Relaxed structures from a DFT study of O at the Σ5 (001) twist grain boundary in bcc Mo

They can include metastable forms and reference structures, such as a clean host or a free molecule. Learned potentials proposed many of the starting structures, and made any amorphous part.

A slab (Mo163O), relaxed in r2SCAN with the first 32 atoms held:
164
Lattice="9.9636 0 0 0 9.9636 0 0 0 38.3" pbc="T T F"
Mo 6.091 0.108 15.738
Mo 8.925 0.887 15.743
Mo 5.013 2.987 15.703
Mo 1.109 5.09 15.738
Mo 3.943 5.869 15.743
Mo 0.031 7.969 15.703
Mo 1.841 2.189 15.95
Mo 8.189 3.787 15.952
Mo 6.823 7.171 15.95
Mo 3.207 8.769 15.952
Mo 3.747 1.057 17.239
Mo 6.282 4.921 17.241
Mo 8.729 6.039 17.239
Mo 1.3 9.903 17.241
Mo 6.525 2.136 17.725
Mo 3.495 3.86 17.706
Mo 1.543 7.118 17.725
Mo 8.477 8.842 17.706
Mo 9.441 1.721 18.032
Mo 0.591 4.265 18.031
Mo 4.458 6.703 18.032
Mo 5.572 9.247 18.031
Mo 1.653 2.368 19.405
Mo 8.374 3.621 19.4
Mo 6.635 7.35 19.405
Mo 3.392 8.603 19.4
Mo 7.506 0.505 19.589
Mo 4.61 1.551 19.585
Mo 5.417 4.436 19.588
Mo 2.524 5.487 19.589
Mo 9.592 6.533 19.585
Mo 0.435 9.418 19.588
O 0.696 0.157 5.904
Mo 8.85 1.021 6.44
Mo 6.297 0.093 6.494
Mo 2.006 1.815 6.541
Mo 4.818 2.927 6.539
Mo 8.161 3.801 6.508
Mo 0.877 5.133 6.528
Mo 4.144 5.879 6.54
Mo 6.853 7.09 6.539
Mo 0.16 8.074 6.528
Mo 3.983 1.011 7.936
Mo 0.054 2.999 7.94
Mo 3.005 3.999 7.906
Mo 6.012 4.978 7.9
Mo 8.966 5.979 7.91
Mo 1.984 6.973 7.915
Mo 5.026 7.936 7.949
Mo 6.986 2.026 7.978
Mo 8.014 8.949 7.95
Mo 1.043 9.948 8.012
Mo 5.998 0.006 9.538
Mo 9.008 0.992 9.518
Mo 4.997 2.984 9.528
Mo 1.03 5.007 9.533
Mo 4.015 5.971 9.545
Mo 3.027 8.952 9.527
Mo 2.035 2.003 9.57
Mo 7.997 3.998 9.575
Mo 6.98 6.971 9.556
Mo 0.02 7.945 9.553
Mo 4.004 0.989 11.108
Mo 6.984 1.996 11.113
Mo 0.025 2.985 11.097
Mo 3.013 3.988 11.094
Mo 6.011 4.984 11.101
Mo 8.994 5.976 11.104
Mo 2.028 6.987 11.094
Mo 5.014 7.973 11.104
Mo 8.003 8.963 11.099
Mo 1.039 9.959 11.111
Mo 6.009 0.005 12.676
Mo 9 0.989 12.664
Mo 2.016 1.998 12.725
Mo 5.017 2.987 12.657
Mo 8.013 3.981 12.728
Mo 1.022 4.99 12.67
Mo 4.019 5.966 12.675
Mo 6.99 6.977 12.717
Mo 0.028 7.967 12.67
Mo 3.026 8.963 12.717
Mo 7.004 2.012 14.235
Mo 0.03 2.987 14.223
Mo 3.02 3.966 14.231
Mo 2.023 6.994 14.227
Mo 5.014 7.97 14.224
Mo 8.006 8.946 14.229
Mo 1.068 0.007 14.261
Mo 3.975 0.988 14.253
Mo 6.047 4.989 14.259
Mo 8.959 5.969 14.261
Mo 2.522 0.503 21.052
Mo 9.501 1.536 21.055
Mo 6.526 2.493 21.066
Mo 3.5 3.495 21.064
Mo 0.528 4.454 21.054
Mo 7.504 5.485 21.051
Mo 4.519 6.518 21.055
Mo 1.545 7.475 21.066
Mo 8.481 8.478 21.064
Mo 5.51 9.436 21.055
Mo 1.528 2.487 22.621
Mo 8.499 3.502 22.622
Mo 6.51 7.469 22.621
Mo 3.518 8.484 22.622
Mo 7.503 0.504 22.658
Mo 4.518 1.501 22.658
Mo 5.509 4.489 22.658
Mo 2.522 5.486 22.658
Mo 9.499 6.483 22.658
Mo 0.527 9.471 22.658
Mo 2.521 0.502 24.197
Mo 9.497 1.505 24.197
Mo 6.512 2.497 24.196
Mo 3.518 3.49 24.203
Mo 0.531 4.489 24.196
Mo 7.503 5.484 24.197
Mo 4.515 6.487 24.197
Mo 1.53 7.479 24.196
Mo 8.499 8.472 24.203
Mo 5.513 9.47 24.196
Mo 7.502 0.507 25.804
Mo 4.522 1.502 25.803
Mo 1.528 2.496 25.782
Mo 8.497 3.491 25.796
Mo 5.512 4.487 25.803
Mo 2.52 5.489 25.804
Mo 9.504 6.483 25.803
Mo 6.51 7.478 25.782
Mo 3.516 8.473 25.796
Mo 0.53 9.469 25.803
Mo 2.522 0.494 27.345
Mo 9.487 1.501 27.342
Mo 6.509 2.496 27.318
Mo 3.529 3.492 27.345
Mo 0.53 4.5 27.341
Mo 7.504 5.476 27.345
Mo 4.505 6.483 27.342
Mo 1.527 7.478 27.318
Mo 8.511 8.473 27.345
Mo 5.512 9.482 27.342
Mo 1.526 2.495 28.9
Mo 6.508 7.477 28.9
Mo 7.484 0.513 28.982
Mo 4.525 1.521 28.984
Mo 8.493 3.474 28.983
Mo 5.532 4.48 28.982
Mo 2.503 5.495 28.982
Mo 9.507 6.502 28.984
Mo 3.511 8.456 28.983
Mo 0.55 9.462 28.982
Mo 6.51 2.498 30.324
Mo 1.528 7.48 30.324
Mo 2.536 0.634 30.422
Mo 9.626 1.486 30.421
Mo 3.389 3.508 30.424
Mo 0.516 4.36 30.42
Mo 7.518 5.616 30.422
Mo 4.645 6.468 30.422
Mo 8.371 8.489 30.424
Mo 5.497 9.342 30.42
Mo 1.526 2.498 31.806
Mo 6.508 7.48 31.806

A slab (Mo163), relaxed in r2SCAN with the first 32 atoms held:
163
Lattice="9.9636 0 0 0 9.9636 0 0 0 38.3" pbc="T T F"
Mo 6.091 0.108 15.738
Mo 8.925 0.887 15.743
Mo 5.013 2.987 15.703
Mo 1.109 5.09 15.738
Mo 3.943 5.869 15.743
Mo 0.031 7.969 15.703
Mo 1.841 2.189 15.95
Mo 8.189 3.787 15.952
Mo 6.823 7.171 15.95
Mo 3.207 8.769 15.952
Mo 3.747 1.057 17.239
Mo 6.282 4.921 17.241
Mo 8.729 6.039 17.239
Mo 1.3 9.903 17.241
Mo 6.525 2.136 17.725
Mo 3.495 3.86 17.706
Mo 1.543 7.118 17.725
Mo 8.477 8.842 17.706
Mo 9.441 1.721 18.032
Mo 0.591 4.265 18.031
Mo 4.458 6.703 18.032
Mo 5.572 9.247 18.031
Mo 1.653 2.368 19.405
Mo 8.374 3.621 19.4
Mo 6.635 7.35 19.405
Mo 3.392 8.603 19.4
Mo 7.506 0.505 19.589
Mo 4.61 1.551 19.585
Mo 5.417 4.436 19.588
Mo 2.524 5.487 19.589
Mo 9.592 6.533 19.585
Mo 0.435 9.418 19.588
Mo 8.759 1.099 6.504
Mo 4.891 3.066 6.54
Mo 8.164 3.866 6.524
Mo 0.94 5.087 6.546
Mo 4.21 5.837 6.52
Mo 6.779 7.078 6.52
Mo 6.238 9.913 6.524
Mo 2.068 1.912 6.579
Mo 0.103 7.983 6.576
Mo 1.044 -0.001 7.931
Mo 4.001 1.019 7.933
Mo 0.059 2.986 7.935
Mo 3.004 3.978 7.925
Mo 9 5.987 7.914
Mo 1.997 6.976 7.931
Mo 8.034 8.95 7.944
Mo 6.991 2.015 7.966
Mo 6.029 4.972 7.951
Mo 5.025 7.964 7.967
Mo 6.004 0.009 9.542
Mo 9.015 0.989 9.523
Mo 4.995 2.983 9.54
Mo 1.031 5.004 9.543
Mo 4.018 5.983 9.538
Mo 7.001 6.981 9.55
Mo 3.025 8.967 9.509
Mo 2.026 1.993 9.569
Mo 8.009 3.988 9.575
Mo 0.042 7.966 9.556
Mo 4.008 0.988 11.107
Mo 6.992 1.998 11.105
Mo 0.031 2.984 11.1
Mo 3.022 3.984 11.097
Mo 6.018 4.988 11.114
Mo 9.002 5.982 11.106
Mo 2.031 6.987 11.097
Mo 5.014 7.975 11.107
Mo 8.008 8.968 11.099
Mo 1.044 9.958 11.104
Mo 6.012 0.006 12.677
Mo 9.002 0.991 12.666
Mo 2.017 2 12.726
Mo 5.017 2.989 12.662
Mo 8.016 3.984 12.728
Mo 1.024 4.995 12.671
Mo 4.022 5.967 12.673
Mo 6.995 6.978 12.715
Mo 0.031 7.969 12.671
Mo 3.029 8.963 12.711
Mo 7.006 2.013 14.23
Mo 0.033 2.989 14.224
Mo 3.024 3.966 14.228
Mo 2.024 6.994 14.227
Mo 5.015 7.971 14.222
Mo 8.006 8.948 14.229
Mo 1.069 0.007 14.257
Mo 3.976 0.989 14.254
Mo 6.05 4.992 14.261
Mo 8.96 5.969 14.259
Mo 2.522 0.504 21.052
Mo 9.501 1.537 21.055
Mo 6.526 2.493 21.066
Mo 3.499 3.496 21.064
Mo 0.528 4.455 21.055
Mo 7.504 5.486 21.051
Mo 4.519 6.519 21.055
Mo 1.544 7.476 21.066
Mo 8.481 8.478 21.064
Mo 5.51 9.437 21.055
Mo 1.528 2.488 22.621
Mo 8.499 3.503 22.622
Mo 6.51 7.47 22.621
Mo 3.518 8.484 22.623
Mo 7.503 0.505 22.658
Mo 4.517 1.502 22.659
Mo 5.509 4.49 22.658
Mo 2.521 5.487 22.659
Mo 9.499 6.484 22.659
Mo 0.527 9.472 22.658
Mo 2.521 0.503 24.198
Mo 9.496 1.506 24.197
Mo 6.511 2.498 24.196
Mo 3.518 3.491 24.203
Mo 0.531 4.49 24.197
Mo 7.503 5.485 24.197
Mo 4.514 6.488 24.197
Mo 1.529 7.48 24.196
Mo 8.499 8.473 24.203
Mo 5.513 9.472 24.197
Mo 7.502 0.508 25.805
Mo 4.522 1.503 25.803
Mo 1.528 2.497 25.783
Mo 8.497 3.492 25.796
Mo 5.511 4.489 25.803
Mo 2.52 5.49 25.805
Mo 9.504 6.485 25.803
Mo 6.51 7.479 25.783
Mo 3.515 8.474 25.796
Mo 0.53 9.471 25.803
Mo 2.521 0.495 27.345
Mo 9.487 1.502 27.343
Mo 6.509 2.498 27.318
Mo 3.529 3.493 27.345
Mo 0.53 4.501 27.342
Mo 7.503 5.477 27.345
Mo 4.505 6.484 27.343
Mo 1.527 7.48 27.318
Mo 8.511 8.475 27.345
Mo 5.512 9.483 27.342
Mo 1.526 2.497 28.9
Mo 6.508 7.479 28.9
Mo 7.484 0.515 28.983
Mo 4.525 1.522 28.985
Mo 8.492 3.476 28.983
Mo 5.531 4.482 28.983
Mo 2.502 5.496 28.983
Mo 9.507 6.504 28.985
Mo 3.511 8.457 28.983
Mo 0.549 9.464 28.983
Mo 6.51 2.5 30.325
Mo 1.528 7.482 30.325
Mo 2.536 0.636 30.423
Mo 9.626 1.488 30.422
Mo 3.388 3.51 30.424
Mo 0.515 4.362 30.421
Mo 7.517 5.618 30.423
Mo 4.644 6.47 30.422
Mo 8.37 8.491 30.424
Mo 5.497 9.344 30.421
Mo 1.526 2.5 31.806
Mo 6.507 7.482 31.806

A slab (Mo163O), relaxed in r2SCAN with the first 32 atoms held:
164
Lattice="9.9636 0 0 0 9.9636 0 0 0 38.3" pbc="T T F"
Mo 6.091 0.108 15.738
Mo 8.925 0.887 15.743
Mo 5.013 2.987 15.703
Mo 1.109 5.09 15.738
Mo 3.943 5.869 15.743
Mo 0.031 7.969 15.703
Mo 1.841 2.189 15.95
Mo 8.189 3.787 15.952
Mo 6.823 7.171 15.95
Mo 3.207 8.769 15.952
Mo 3.747 1.057 17.239
Mo 6.282 4.921 17.241
Mo 8.729 6.039 17.239
Mo 1.3 9.903 17.241
Mo 6.525 2.136 17.725
Mo 3.495 3.86 17.706
Mo 1.543 7.118 17.725
Mo 8.477 8.842 17.706
Mo 9.441 1.721 18.032
Mo 0.591 4.265 18.031
Mo 4.458 6.703 18.032
Mo 5.572 9.247 18.031
Mo 1.653 2.368 19.405
Mo 8.374 3.621 19.4
Mo 6.635 7.35 19.405
Mo 3.392 8.603 19.4
Mo 7.506 0.505 19.589
Mo 4.61 1.551 19.585
Mo 5.417 4.436 19.588
Mo 2.524 5.487 19.589
Mo 9.592 6.533 19.585
Mo 0.435 9.418 19.588
O 7.33 1.833 5.904
Mo 9.139 0.965 6.439
Mo 6.018 0.171 6.539
Mo 1.729 1.884 6.499
Mo 7.872 3.877 6.532
Mo 1.165 4.858 6.539
Mo 3.896 6.069 6.542
Mo 7.135 6.821 6.533
Mo 9.835 8.153 6.506
Mo 3.202 9.024 6.543
Mo 4.043 0.972 7.938
Mo 0.013 3 7.95
Mo 3 4.011 7.949
Mo 6.043 4.98 7.918
Mo 9.025 5.968 7.908
Mo 2.016 6.973 7.896
Mo 5.023 7.949 7.903
Mo 7.974 8.95 7.941
Mo 6.98 2.003 8.012
Mo 1.038 9.923 7.984
Mo 8.985 0.988 9.518
Mo 2.026 1.984 9.549
Mo 5 2.997 9.512
Mo 1.047 4.983 9.545
Mo 4.016 5.971 9.546
Mo 7 6.948 9.545
Mo 3.031 8.964 9.543
Mo 8.009 4.004 9.566
Mo 0.031 7.948 9.561
Mo 5.992 9.95 9.561
Mo 4.014 0.999 11.107
Mo 6.993 1.995 11.099
Mo 0.03 2.986 11.1
Mo 3.019 3.976 11.104
Mo 6.005 4.966 11.107
Mo 8.99 5.977 11.103
Mo 2.021 6.969 11.09
Mo 5.018 7.959 11.093
Mo 8.006 8.962 11.097
Mo 1.048 9.957 11.124
Mo 6.005 0.004 12.678
Mo 8.998 0.983 12.664
Mo 2.012 1.993 12.722
Mo 5.014 2.984 12.663
Mo 8.014 3.98 12.726
Mo 1.032 4.987 12.671
Mo 4.019 5.966 12.676
Mo 6.999 6.976 12.717
Mo 0.03 7.968 12.672
Mo 3.03 8.961 12.71
Mo 7.005 2.011 14.23
Mo 0.032 2.987 14.223
Mo 3.022 3.964 14.231
Mo 2.026 6.993 14.228
Mo 5.016 7.968 14.224
Mo 8.006 8.948 14.229
Mo 1.07 0.007 14.267
Mo 3.977 0.983 14.255
Mo 6.051 4.988 14.258
Mo 8.957 5.969 14.261
Mo 2.523 0.504 21.052
Mo 9.501 1.537 21.055
Mo 6.526 2.494 21.066
Mo 3.5 3.496 21.064
Mo 0.528 4.455 21.055
Mo 7.505 5.486 21.052
Mo 4.519 6.518 21.055
Mo 1.544 7.475 21.066
Mo 8.481 8.478 21.064
Mo 5.51 9.437 21.055
Mo 1.528 2.488 22.622
Mo 8.499 3.503 22.622
Mo 6.51 7.47 22.622
Mo 3.518 8.485 22.622
Mo 7.503 0.505 22.659
Mo 4.517 1.502 22.659
Mo 5.509 4.49 22.658
Mo 2.522 5.487 22.658
Mo 9.499 6.484 22.659
Mo 0.527 9.472 22.658
Mo 2.521 0.503 24.197
Mo 9.497 1.506 24.197
Mo 6.511 2.498 24.196
Mo 3.518 3.491 24.203
Mo 0.531 4.49 24.197
Mo 7.503 5.485 24.197
Mo 4.515 6.488 24.197
Mo 1.53 7.48 24.196
Mo 8.499 8.473 24.203
Mo 5.513 9.472 24.197
Mo 7.502 0.508 25.805
Mo 4.522 1.503 25.803
Mo 1.528 2.497 25.782
Mo 8.497 3.492 25.796
Mo 5.512 4.489 25.803
Mo 2.52 5.49 25.804
Mo 9.504 6.485 25.803
Mo 6.51 7.479 25.782
Mo 3.515 8.474 25.796
Mo 0.53 9.471 25.803
Mo 2.522 0.495 27.345
Mo 9.487 1.502 27.343
Mo 6.509 2.498 27.318
Mo 3.529 3.493 27.345
Mo 0.53 4.501 27.342
Mo 7.503 5.477 27.345
Mo 4.505 6.484 27.343
Mo 1.527 7.48 27.318
Mo 8.511 8.475 27.345
Mo 5.512 9.483 27.342
Mo 1.526 2.497 28.9
Mo 6.508 7.479 28.9
Mo 7.484 0.514 28.983
Mo 4.525 1.522 28.984
Mo 8.493 3.476 28.983
Mo 5.532 4.482 28.983
Mo 2.502 5.496 28.982
Mo 9.507 6.504 28.984
Mo 3.511 8.457 28.983
Mo 0.55 9.464 28.983
Mo 6.51 2.5 30.325
Mo 1.528 7.482 30.325
Mo 2.536 0.636 30.423
Mo 9.626 1.488 30.422
Mo 3.388 3.509 30.424
Mo 0.515 4.362 30.42
Mo 7.518 5.618 30.422
Mo 4.644 6.47 30.422
Mo 8.37 8.491 30.424
Mo 5.497 9.344 30.42
Mo 1.526 2.5 31.806
Mo 6.508 7.482 31.806

A slab (Mo163), relaxed in r2SCAN with the first 32 atoms held:
163
Lattice="9.9636 0 0 0 9.9636 0 0 0 38.3" pbc="T T F"
Mo 6.091 0.108 15.738
Mo 8.925 0.888 15.743
Mo 5.013 2.987 15.703
Mo 1.109 5.09 15.738
Mo 3.943 5.869 15.743
Mo 0.031 7.969 15.703
Mo 1.841 2.189 15.95
Mo 8.189 3.787 15.952
Mo 6.823 7.171 15.95
Mo 3.207 8.768 15.952
Mo 3.747 1.057 17.238
Mo 6.282 4.921 17.241
Mo 8.729 6.039 17.238
Mo 1.3 9.903 17.241
Mo 6.525 2.136 17.725
Mo 3.495 3.86 17.706
Mo 1.543 7.118 17.725
Mo 8.477 8.842 17.706
Mo 9.44 1.721 18.032
Mo 0.591 4.265 18.031
Mo 4.458 6.703 18.032
Mo 5.572 9.247 18.031
Mo 1.653 2.368 19.405
Mo 8.373 3.621 19.4
Mo 6.635 7.35 19.405
Mo 3.392 8.603 19.4
Mo 7.506 0.505 19.59
Mo 4.61 1.551 19.585
Mo 5.417 4.436 19.588
Mo 2.524 5.487 19.59
Mo 9.592 6.532 19.585
Mo 0.435 9.418 19.588
Mo 8.774 1.099 6.519
Mo 8.231 3.94 6.528
Mo 0.792 5.077 6.507
Mo 6.89 7.037 6.544
Mo 0.187 7.85 6.524
Mo 6.198 9.812 6.52
Mo 2.086 2.003 6.581
Mo 4.067 5.892 6.577
Mo 2.967 9.071 6.553
Mo 1.033 0.007 7.91
Mo 3.993 0.992 7.934
Mo 0.065 2.969 7.945
Mo 3.041 3.98 7.931
Mo 5.996 5.003 7.934
Mo 2.052 6.971 7.932
Mo 4.998 7.962 7.925
Mo 8.025 8.952 7.947
Mo 7.02 1.983 7.968
Mo 8.989 5.996 7.971
Mo 6.011 0.008 9.54
Mo 8.998 0.994 9.538
Mo 5.02 2.987 9.493
Mo 1.044 4.977 9.524
Mo 2.034 1.985 9.572
Mo 8.002 3.987 9.554
Mo 4.022 5.972 9.559
Mo 6.993 6.966 9.556
Mo 0.042 7.973 9.562
Mo 3.027 8.981 9.555
Mo 4.022 1.005 11.109
Mo 7.005 1.996 11.108
Mo 0.036 2.988 11.1
Mo 3.037 3.974 11.092
Mo 6.015 4.969 11.106
Mo 8.987 5.979 11.116
Mo 2.026 6.971 11.099
Mo 5.016 7.971 11.097
Mo 8.011 8.968 11.103
Mo 1.043 9.963 11.106
Mo 6.012 0.007 12.674
Mo 8.999 0.987 12.67
Mo 2.016 1.993 12.727
Mo 5.015 2.989 12.658
Mo 8.018 3.98 12.724
Mo 1.03 4.992 12.665
Mo 4.024 5.969 12.68
Mo 6.999 6.977 12.717
Mo 0.035 7.97 12.673
Mo 3.031 8.963 12.717
Mo 7.007 2.012 14.229
Mo 0.034 2.988 14.223
Mo 3.026 3.965 14.226
Mo 2.026 6.992 14.231
Mo 5.015 7.971 14.221
Mo 8.005 8.947 14.231
Mo 1.073 0.005 14.26
Mo 3.978 0.987 14.258
Mo 6.051 4.992 14.256
Mo 8.961 5.969 14.261
Mo 2.522 0.504 21.052
Mo 9.501 1.537 21.055
Mo 6.526 2.493 21.066
Mo 3.5 3.496 21.064
Mo 0.528 4.455 21.055
Mo 7.504 5.486 21.052
Mo 4.519 6.518 21.055
Mo 1.544 7.475 21.066
Mo 8.482 8.477 21.064
Mo 5.51 9.436 21.055
Mo 1.528 2.488 22.622
Mo 8.499 3.503 22.623
Mo 6.51 7.47 22.622
Mo 3.518 8.484 22.623
Mo 7.503 0.505 22.658
Mo 4.517 1.502 22.659
Mo 5.509 4.49 22.658
Mo 2.522 5.486 22.659
Mo 9.499 6.483 22.659
Mo 0.527 9.472 22.658
Mo 2.521 0.503 24.198
Mo 9.496 1.506 24.197
Mo 6.511 2.498 24.196
Mo 3.518 3.491 24.203
Mo 0.531 4.489 24.197
Mo 7.503 5.484 24.197
Mo 4.515 6.488 24.197
Mo 1.53 7.479 24.196
Mo 8.499 8.473 24.203
Mo 5.513 9.471 24.197
Mo 7.502 0.508 25.805
Mo 4.522 1.503 25.803
Mo 1.528 2.497 25.783
Mo 8.497 3.492 25.796
Mo 5.511 4.488 25.803
Mo 2.52 5.489 25.805
Mo 9.504 6.484 25.803
Mo 6.51 7.479 25.783
Mo 3.515 8.474 25.796
Mo 0.53 9.47 25.803
Mo 2.522 0.495 27.345
Mo 9.487 1.502 27.343
Mo 6.509 2.498 27.318
Mo 3.529 3.493 27.345
Mo 0.53 4.501 27.342
Mo 7.503 5.477 27.345
Mo 4.505 6.484 27.343
Mo 1.527 7.479 27.318
Mo 8.511 8.475 27.345
Mo 5.512 9.483 27.342
Mo 1.526 2.496 28.9
Mo 6.508 7.478 28.9
Mo 7.484 0.514 28.982
Mo 4.525 1.522 28.985
Mo 8.492 3.475 28.983
Mo 5.531 4.481 28.983
Mo 2.502 5.496 28.983
Mo 9.507 6.504 28.985
Mo 3.511 8.457 28.983
Mo 0.55 9.463 28.983
Mo 6.51 2.499 30.325
Mo 1.528 7.481 30.325
Mo 2.536 0.635 30.423
Mo 9.626 1.488 30.422
Mo 3.388 3.509 30.424
Mo 0.515 4.362 30.421
Mo 7.517 5.617 30.423
Mo 4.644 6.47 30.422
Mo 8.37 8.491 30.424
Mo 5.497 9.344 30.421
Mo 1.526 2.5 31.806
Mo 6.507 7.481 31.806

A slab (Mo163), relaxed in r2SCAN with the first 32 atoms held:
163
Lattice="9.9636 0 0 0 9.9636 0 0 0 38.3" pbc="T T F"
Mo 6.091 0.108 15.738
Mo 8.925 0.887 15.743
Mo 5.013 2.987 15.703
Mo 1.109 5.09 15.738
Mo 3.943 5.869 15.743
Mo 0.031 7.969 15.703
Mo 1.841 2.189 15.95
Mo 8.189 3.787 15.952
Mo 6.823 7.171 15.95
Mo 3.207 8.769 15.952
Mo 3.747 1.057 17.239
Mo 6.282 4.921 17.241
Mo 8.729 6.039 17.239
Mo 1.3 9.903 17.241
Mo 6.525 2.136 17.725
Mo 3.495 3.86 17.706
Mo 1.543 7.118 17.725
Mo 8.477 8.842 17.706
Mo 9.441 1.721 18.032
Mo 0.591 4.265 18.031
Mo 4.458 6.703 18.032
Mo 5.572 9.247 18.031
Mo 1.653 2.368 19.405
Mo 8.374 3.621 19.4
Mo 6.635 7.35 19.405
Mo 3.392 8.603 19.4
Mo 7.506 0.505 19.589
Mo 4.61 1.551 19.585
Mo 5.417 4.436 19.588
Mo 2.524 5.487 19.589
Mo 9.592 6.533 19.585
Mo 0.435 9.418 19.588
Mo 9.241 0.902 6.507
Mo 1.8 2.033 6.528
Mo 1.259 4.873 6.518
Mo 3.833 6.127 6.52
Mo 9.845 8.091 6.524
Mo 3.144 8.906 6.545
Mo 5.966 0.081 6.577
Mo 7.948 3.971 6.581
Mo 7.069 6.869 6.553
Mo 4.037 0.972 7.936
Mo 6.993 1.995 7.93
Mo 0.005 3.007 7.946
Mo 6.04 4.984 7.934
Mo 8.999 5.968 7.911
Mo 2.006 6.987 7.946
Mo 5.033 7.977 7.925
Mo 7.98 8.968 7.933
Mo 3.012 3.992 7.968
Mo 1.042 9.942 7.972
Mo 8.988 0.998 9.524
Mo 5.013 2.989 9.492
Mo 1.035 4.982 9.538
Mo 4.021 5.967 9.539
Mo 6.01 0.004 9.559
Mo 2.03 1.989 9.554
Mo 7.998 3.99 9.571
Mo 7.005 6.958 9.556
Mo 0.026 7.966 9.562
Mo 3.039 8.973 9.556
Mo 4.018 1.006 11.107
Mo 6.995 2.002 11.092
Mo 0.032 2.987 11.101
Mo 3.028 3.98 11.108
Mo 6.01 4.971 11.109
Mo 8.989 5.976 11.106
Mo 2.021 6.971 11.102
Mo 5.016 7.968 11.097
Mo 8.006 8.969 11.099
Mo 1.046 9.959 11.117
Mo 6.008 0.007 12.68
Mo 9.001 0.984 12.665
Mo 2.014 1.996 12.724
Mo 5.016 2.987 12.657
Mo 8.016 3.982 12.727
Mo 1.032 4.989 12.67
Mo 4.019 5.969 12.675
Mo 7 6.977 12.717
Mo 0.033 7.97 12.673
Mo 3.033 8.962 12.716
Mo 7.006 2.012 14.226
Mo 0.034 2.989 14.223
Mo 3.025 3.964 14.229
Mo 2.027 6.993 14.231
Mo 5.016 7.969 14.221
Mo 8.006 8.948 14.231
Mo 1.07 0.007 14.262
Mo 3.98 0.984 14.255
Mo 6.053 4.989 14.258
Mo 8.958 5.971 14.259
Mo 2.523 0.504 21.052
Mo 9.501 1.536 21.055
Mo 6.526 2.494 21.066
Mo 3.499 3.496 21.064
Mo 0.528 4.455 21.055
Mo 7.504 5.486 21.052
Mo 4.519 6.518 21.055
Mo 1.544 7.476 21.066
Mo 8.481 8.478 21.064
Mo 5.51 9.437 21.055
Mo 1.528 2.488 22.622
Mo 8.499 3.503 22.622
Mo 6.51 7.47 22.622
Mo 3.517 8.485 22.622
Mo 7.503 0.505 22.658
Mo 4.517 1.502 22.659
Mo 5.509 4.49 22.658
Mo 2.522 5.487 22.658
Mo 9.499 6.484 22.659
Mo 0.527 9.472 22.658
Mo 2.521 0.503 24.197
Mo 9.496 1.506 24.197
Mo 6.511 2.498 24.196
Mo 3.518 3.491 24.203
Mo 0.531 4.49 24.197
Mo 7.503 5.485 24.197
Mo 4.514 6.488 24.197
Mo 1.529 7.48 24.196
Mo 8.499 8.473 24.203
Mo 5.513 9.472 24.197
Mo 7.502 0.508 25.805
Mo 4.522 1.503 25.803
Mo 1.528 2.497 25.782
Mo 8.497 3.492 25.796
Mo 5.511 4.489 25.803
Mo 2.52 5.49 25.805
Mo 9.504 6.485 25.803
Mo 6.51 7.479 25.783
Mo 3.515 8.474 25.796
Mo 0.529 9.471 25.803
Mo 2.521 0.495 27.345
Mo 9.487 1.502 27.343
Mo 6.509 2.498 27.318
Mo 3.529 3.493 27.345
Mo 0.53 4.501 27.342
Mo 7.503 5.477 27.345
Mo 4.505 6.484 27.343
Mo 1.527 7.48 27.318
Mo 8.511 8.475 27.345
Mo 5.512 9.483 27.342
Mo 1.526 2.497 28.9
Mo 6.508 7.479 28.9
Mo 7.484 0.514 28.983
Mo 4.525 1.522 28.984
Mo 8.492 3.476 28.983
Mo 5.531 4.482 28.983
Mo 2.502 5.496 28.982
Mo 9.507 6.504 28.984
Mo 3.51 8.457 28.983
Mo 0.549 9.463 28.983
Mo 6.509 2.5 30.325
Mo 1.528 7.482 30.325
Mo 2.536 0.636 30.423
Mo 9.626 1.488 30.422
Mo 3.388 3.509 30.424
Mo 0.515 4.362 30.42
Mo 7.517 5.617 30.422
Mo 4.644 6.47 30.422
Mo 8.37 8.491 30.424
Mo 5.497 9.344 30.42
Mo 1.526 2.5 31.806
Mo 6.507 7.482 31.806
